Relaxed crystal structures

Ca2TmNbO6 (Imm2), relaxed in r2SCAN:
{"group": "Imm2", "cell": {"a": 5.761, "b": 8.146, "c": 6.017}, "sites": [["Ca", "4d", 0, 0.2569, 0], ["Tm", "2a", 0, 0, 0.4222], ["Nb", "2b", 0, 0.5, 0.4169], ["O", "4c", 0.241, 0, 0.117], ["O", "4c", 0.2809, 0, 0.6415], ["O", "4d", 0, 0.2608, 0.3784]]}

Ca2TmTaO6 (Imm2), relaxed in r2SCAN:
{"group": "Imm2", "cell": {"a": 5.745, "b": 8.164, "c": 6.014}, "sites": [["Ca", "4d", 0, 0.2519, 0], ["Tm", "2a", 0, 0, 0.4223], ["Ta", "2b", 0, 0.5, 0.4139], ["O", "4c", 0.2403, 0, 0.1179], ["O", "4c", 0.2797, 0, 0.6451], ["O", "4d", 0, 0.2605, 0.3808]]}

Sr2TmTaO6 (Imm2), relaxed in r2SCAN:
{"group": "Imm2", "cell": {"a": 5.848, "b": 8.274, "c": 5.878}, "sites": [["Sr", "4d", 0, 0.2499, 0], ["Tm", "2a", 0, 0, 0.479], ["Ta", "2b", 0, 0.5, 0.476], ["O", "4c", 0.2551, 0, 0.2035], ["O", "4c", 0.267, 0, 0.7268], ["O", "4d", 0, 0.2612, 0.4612]]}
